Relaxed crystal structures

NiBi (P63/mmc), relaxed in PBE:
{"group": "P6_3/mmc", "cell": {"a": 4.181, "c": 5.253}, "sites": [["Ni", "2a", 0, 0, 0], ["Bi", "2c", "1/3", "2/3", 0.25]]}

Ni4BiSb3 (P-6m2), relaxed in r2SCAN:
{"group": "P-6m2", "cell": {"a": 3.965, "c": 10.38}, "sites": [["Ni", "2g", 0, 0, 0.1334], ["Ni", "2g", 0, 0, 0.3778], ["Bi", "1c", "1/3", "2/3", 0], ["Sb", "2i", "2/3", "1/3", 0.2545], ["Sb", "1d", "1/3", "2/3", 0.5]]}

Ni4BiSb3 (Pmm2), relaxed in r2SCAN:
{"group": "Pmm2", "cell": {"a": 3.979, "b": 5.165, "c": 6.875}, "sites": [["Ni", "2g", 0, 0.2525, 0.996], ["Ni", "2h", 0.5, 0.2557, 0.5129], ["Bi", "1a", 0, 0, 0.3374], ["Sb", "1c", 0.5, 0, 0.8381], ["Sb", "1b", 0, 0.5, 0.6711], ["Sb", "1d", 0.5, 0.5, 0.1694]]}
